Relaxed crystal structures

GeO2 (Fd-3m), relaxed in HSE06:
{"group": "Fd-3m", "origin": 1, "cell": {"a": 7.915}, "sites": [["Ge", "8a", 0, 0, 0], ["O", "16c", 0.125, 0.125, 0.125]]}

GeO2 (C2/m), relaxed in HSE06:
{"group": "C2/m", "cell": {"a": 11.147, "b": 3.672, "c": 6.561, "beta": 105.56}, "sites": [["Ge", "4i", 0.1816, 0, 0.2361], ["Ge", "4i", 0.1075, 0, 0.6991], ["O", "4i", 0.1138, 0, -0.0291], ["O", "4i", 0.2793, 0, 0.7074], ["O", "4i", 0.0658, 0, 0.3856], ["O", "4i", 0.3553, 0, 0.3056]]}

GeO2 (P-6m2), relaxed in HSE06:
{"group": "P-6m2", "cell": {"a": 3.294, "c": 3.481}, "sites": [["Ge", "1a", 0, 0, 0], ["O", "1b", 0, 0, 0.5], ["O", "1c", "1/3", "2/3", 0]]}

GeO2 (Imma), relaxed in HSE06:
{"group": "Imma", "cell": {"a": 5.77, "b": 3.735, "c": 8.252}, "sites": [["Ge", "4e", 0, 0.25, 0.1371], ["O", "4e", 0, 0.25, -0.0845], ["O", "4c", 0.25, 0.25, 0.25]]}

GeO2 (Cmmm), relaxed in HSE06:
{"group": "Cmmm", "cell": {"a": 13.234, "b": 6.182, "c": 2.976}, "sites": [["Ge", "4g", 0.1291, 0, 0], ["Ge", "4h", 0.3678, 0, 0.5], ["O", "2a", 0, 0, 0], ["O", "2c", 0.5, 0, 0.5], ["O", "4g", 0.2946, 0, 0], ["O", "8q", 0.1445, 0.1921, 0.5]]}

GeO2 (Cmcm), relaxed in HSE06:
{"group": "Cmcm", "cell": {"a": 2.921, "b": 13.46, "c": 6.263}, "sites": [["Ge", "4c", 0, 0.1146, 0.25], ["Ge", "4c", 0, 0.3714, 0.25], ["O", "4c", 0, 0.2409, 0.25], ["O", "4c", 0, 0.5412, 0.25], ["O", "8f", 0, 0.11, 0.5615]]}
